Relaxed structures from a DFT study of MgCp2 adsorbed on bare MgO(100)

They can include metastable forms and reference structures, such as a clean host or a free molecule. Learned potentials proposed many of the starting structures, and made any amorphous part.

A slab (C10H10Mg49O48), relaxed in r2SCAN+rVV10 with the first 32 atoms held:
117
Lattice="11.8655 0 0 0 11.8655 0 0 0 25" pbc="T T F"
O 1.464 1.476 5
O 4.431 1.476 5
O 7.397 1.476 5
O 10.364 1.476 5
Mg 2.948 2.96 5.04
Mg 5.915 2.96 5.04
Mg 8.881 2.96 5.04
Mg 11.847 2.96 5.04
O 1.464 4.442 5
O 4.431 4.442 5
O 7.397 4.442 5
O 10.364 4.442 5
Mg 2.948 5.926 5.04
Mg 5.915 5.926 5.04
Mg 8.881 5.926 5.04
Mg 11.847 5.926 5.04
O 1.464 7.408 5
O 4.431 7.408 5
O 7.397 7.408 5
O 10.364 7.408 5
Mg 2.948 8.892 5.04
Mg 5.915 8.892 5.04
Mg 8.881 8.892 5.04
Mg 11.847 8.892 5.04
O 1.464 10.375 5
O 4.431 10.375 5
O 7.397 10.375 5
O 10.364 10.375 5
Mg 2.948 11.859 5.04
Mg 5.915 11.859 5.04
Mg 8.881 11.859 5.04
Mg 11.847 11.859 5.04
O 0.005 0.009 7.149
O 2.925 0.007 7.138
Mg 1.464 1.476 7.072
Mg 4.437 1.477 7.117
Mg 7.396 1.476 7.109
Mg 10.363 1.476 7.123
O 0.004 2.943 7.148
O 2.925 2.944 7.14
O 5.915 2.965 7.107
O 8.881 2.965 7.107
Mg 1.463 4.441 7.135
Mg 4.435 4.445 7.122
Mg 7.397 4.446 7.116
Mg 10.362 4.443 7.125
O 2.946 5.922 7.122
O 5.913 5.928 7.117
O 8.882 5.927 7.119
O 11.847 5.921 7.123
Mg 1.465 7.409 7.123
Mg 4.433 7.409 7.123
Mg 7.398 7.409 7.121
Mg 10.362 7.409 7.123
O 2.947 8.895 7.122
O 5.914 8.889 7.117
O 8.882 8.89 7.118
O 11.847 8.895 7.123
Mg 1.462 10.376 7.135
Mg 4.435 10.372 7.12
Mg 7.397 10.372 7.115
Mg 10.363 10.375 7.126
O 5.915 11.852 7.106
O 8.881 11.853 7.107
O 4.442 1.475 9.161
O 7.397 1.476 9.215
O 10.348 1.477 9.17
Mg 2.986 2.983 9.227
Mg 5.924 2.953 9.195
Mg 8.866 2.955 9.183
O 1.464 4.434 9.248
O 4.438 4.447 9.23
O 7.397 4.441 9.226
O 10.355 4.445 9.241
Mg 2.95 5.93 9.209
Mg 5.917 5.925 9.204
Mg 8.876 5.926 9.205
Mg 11.845 5.929 9.209
O 1.464 7.409 9.239
O 4.43 7.409 9.238
O 7.397 7.409 9.237
O 10.364 7.408 9.239
Mg 2.95 8.888 9.209
Mg 5.918 8.892 9.204
Mg 8.877 8.892 9.204
Mg 11.845 8.888 9.208
O 1.466 10.383 9.248
O 4.439 10.371 9.231
O 7.397 10.376 9.226
O 10.355 10.37 9.238
Mg 2.99 11.833 9.221
Mg 5.926 11.864 9.192
Mg 8.867 11.863 9.184
Mg 11.808 2.978 9.257
Mg 11.809 11.84 9.265
O 1.493 1.476 9.609
H 4.133 0.178 11.306
H 4.065 2.913 11.285
H 10.626 0.011 11.361
H 10.558 2.73 11.424
Mg 1.581 1.463 11.686
C 11.19 0.661 12.017
C 3.806 0.818 12.116
C 11.147 2.083 12.059
C 3.755 2.267 12.098
C 0.106 0.221 13.111
C 0.038 2.506 13.176
C 3.691 2.693 13.442
H 0.319 11.058 13.366
C 3.77 0.419 13.467
H 0.195 3.529 13.486
C 0.54 1.357 13.827
H 3.636 3.722 13.768
H 3.776 11.261 13.816
C 3.708 1.565 14.271
H 1.169 1.351 14.7
H 3.636 1.575 15.35

A slab (C10H10Mg49O48), relaxed in r2SCAN+rVV10 with the first 32 atoms held:
117
Lattice="11.8655 0 0 0 11.8655 0 0 0 25" pbc="T T F"
O 1.464 1.476 5
O 4.431 1.476 5
O 7.397 1.476 5
O 10.364 1.476 5
Mg 2.948 2.96 5.04
Mg 5.915 2.96 5.04
Mg 8.881 2.96 5.04
Mg 11.847 2.96 5.04
O 1.464 4.442 5
O 4.431 4.442 5
O 7.397 4.442 5
O 10.364 4.442 5
Mg 2.948 5.926 5.04
Mg 5.915 5.926 5.04
Mg 8.881 5.926 5.04
Mg 11.847 5.926 5.04
O 1.464 7.408 5
O 4.431 7.408 5
O 7.397 7.408 5
O 10.364 7.408 5
Mg 2.948 8.892 5.04
Mg 5.915 8.892 5.04
Mg 8.881 8.892 5.04
Mg 11.847 8.892 5.04
O 1.464 10.375 5
O 4.431 10.375 5
O 7.397 10.375 5
O 10.364 10.375 5
Mg 2.948 11.859 5.04
Mg 5.915 11.859 5.04
Mg 8.881 11.859 5.04
Mg 11.847 11.859 5.04
Mg 1.468 1.476 7.122
Mg 4.432 1.476 7.115
Mg 7.394 1.476 7.122
Mg 10.364 1.476 7.12
O 2.943 2.964 7.117
O 5.919 2.964 7.118
O 8.883 2.96 7.121
O 11.846 2.96 7.122
Mg 1.467 4.44 7.121
Mg 4.432 4.439 7.122
Mg 7.395 4.44 7.121
Mg 10.364 4.443 7.12
O 2.947 5.927 7.121
O 5.915 5.927 7.121
O 8.881 5.925 7.122
O 11.847 5.926 7.123
Mg 1.465 7.409 7.12
Mg 4.431 7.409 7.119
Mg 7.397 7.409 7.12
Mg 10.364 7.409 7.121
O 2.947 8.891 7.121
O 5.915 8.891 7.121
O 8.88 8.892 7.122
O 11.847 8.892 7.123
Mg 1.467 10.378 7.121
Mg 4.432 10.379 7.122
Mg 7.395 10.378 7.121
Mg 10.364 10.375 7.12
O 2.943 11.854 7.117
O 5.919 11.854 7.118
O 8.883 11.857 7.121
O 11.846 11.858 7.122
Mg 2.959 0.003 9.21
Mg 5.905 0.004 9.214
O 1.462 1.476 9.243
O 4.432 1.477 9.174
O 7.405 1.476 9.239
O 10.365 1.476 9.246
Mg 5.906 2.949 9.213
Mg 2.958 2.95 9.21
Mg 8.88 2.959 9.195
Mg 11.849 2.959 9.197
O 4.431 4.448 9.241
O 10.364 4.443 9.245
Mg 2.949 5.924 9.197
Mg 5.914 5.925 9.196
Mg 8.88 5.925 9.201
Mg 11.848 5.925 9.201
O 1.465 7.409 9.245
O 4.431 7.409 9.246
O 7.398 7.409 9.245
O 10.364 7.409 9.245
Mg 2.949 8.894 9.198
Mg 5.913 8.894 9.197
Mg 8.88 8.893 9.201
Mg 11.848 8.893 9.201
O 4.431 10.371 9.241
O 10.364 10.375 9.245
Mg 8.88 11.859 9.197
Mg 11.849 11.859 9.199
O 1.466 4.441 9.251
O 7.397 4.442 9.251
O 1.466 10.376 9.251
O 7.397 10.376 9.252
C 5.097 0.429 12.205
C 3.693 0.636 12.224
C 5.727 1.701 12.199
H 6.793 1.878 12.168
C 3.456 2.034 12.23
H 2.485 2.511 12.239
C 4.713 2.693 12.214
H 4.867 3.763 12.193
H 5.596 11.335 12.199
H 2.936 11.728 12.238
Mg 4.563 1.506 14.208
C 4.436 0.328 16.197
H 6.654 0.581 16.2
C 5.67 1.028 16.185
H 2.332 1.069 16.213
C 3.39 1.285 16.193
C 5.386 2.417 16.173
C 3.977 2.576 16.179
H 6.114 3.215 16.175
H 3.444 3.515 16.184
H 4.315 11.121 16.223

A slab (C10H10Mg49O48), relaxed in r2SCAN+rVV10 with the first 32 atoms held:
117
Lattice="11.8655 0 0 0 11.8655 0 0 0 25" pbc="T T F"
O 1.464 1.476 5
O 4.431 1.476 5
O 7.397 1.476 5
O 10.364 1.476 5
Mg 2.948 2.96 5.04
Mg 5.915 2.96 5.04
Mg 8.881 2.96 5.04
Mg 11.847 2.96 5.04
O 1.464 4.442 5
O 4.431 4.442 5
O 7.397 4.442 5
O 10.364 4.442 5
Mg 2.948 5.926 5.04
Mg 5.915 5.926 5.04
Mg 8.881 5.926 5.04
Mg 11.847 5.926 5.04
O 1.464 7.408 5
O 4.431 7.408 5
O 7.397 7.408 5
O 10.364 7.408 5
Mg 2.948 8.892 5.04
Mg 5.915 8.892 5.04
Mg 8.881 8.892 5.04
Mg 11.847 8.892 5.04
O 1.464 10.375 5
O 4.431 10.375 5
O 7.397 10.375 5
O 10.364 10.375 5
Mg 2.948 11.859 5.04
Mg 5.915 11.859 5.04
Mg 8.881 11.859 5.04
Mg 11.847 11.859 5.04
O 2.932 0.016 7.141
O 11.861 0.015 7.138
Mg 1.464 1.477 7.072
Mg 4.43 1.478 7.135
Mg 7.397 1.476 7.122
Mg 10.365 1.479 7.135
O 2.931 2.937 7.147
O 11.864 2.936 7.15
O 5.91 2.96 7.122
O 8.884 2.958 7.122
Mg 1.464 4.444 7.123
Mg 4.432 4.445 7.124
Mg 7.398 4.445 7.123
Mg 10.364 4.443 7.127
O 2.954 5.926 7.106
O 5.916 5.924 7.119
O 8.879 5.924 7.118
O 11.842 5.925 7.107
Mg 1.465 7.41 7.109
Mg 4.434 7.41 7.116
Mg 7.397 7.409 7.121
Mg 10.36 7.408 7.115
O 2.953 8.892 7.107
O 5.917 8.893 7.117
O 8.879 8.893 7.117
O 11.841 8.892 7.106
Mg 1.466 10.37 7.118
Mg 4.433 10.372 7.122
Mg 7.397 10.374 7.123
Mg 10.36 10.371 7.12
O 5.911 11.86 7.122
O 8.884 11.859 7.122
O 4.423 1.48 9.247
O 7.397 1.476 9.239
O 10.371 1.473 9.248
Mg 5.918 2.962 9.209
Mg 8.877 2.961 9.208
O 7.397 4.442 9.239
O 1.468 4.458 9.171
O 4.434 4.452 9.241
O 10.359 4.452 9.237
Mg 2.945 5.941 9.183
Mg 5.915 5.93 9.205
Mg 8.88 5.929 9.204
Mg 11.852 5.939 9.184
O 1.465 7.409 9.216
O 4.43 7.41 9.226
O 7.398 7.409 9.236
O 10.365 7.409 9.226
Mg 2.942 8.884 9.196
Mg 5.914 8.889 9.203
Mg 8.88 8.888 9.204
Mg 11.852 8.88 9.19
O 1.462 10.365 9.164
O 4.438 10.368 9.226
O 7.398 10.376 9.238
O 10.361 10.367 9.234
Mg 2.971 11.822 9.233
Mg 11.82 11.816 9.217
Mg 5.918 11.857 9.208
Mg 8.876 11.856 9.209
Mg 2.968 3.001 9.251
Mg 11.83 2.994 9.271
O 1.464 1.449 9.61
H 3.058 10.799 11.243
H 11.799 4.154 11.319
H 0.334 10.616 11.364
H 2.646 4.275 11.475
Mg 1.472 1.361 11.688
C 0.573 3.596 11.99
C 1.99 3.675 12.089
C 2.425 11.11 12.067
C 0.986 10.967 12.154
C 0.107 2.8 13.063
C 2.385 2.925 13.223
H 10.94 2.563 13.275
C 2.908 11.217 13.391
C 0.648 10.998 13.52
H 3.398 2.792 13.575
H 3.947 11.335 13.668
C 1.223 2.393 13.825
H 11.509 10.94 13.916
C 1.824 11.144 14.27
H 1.198 1.762 14.696
H 1.878 11.233 15.346
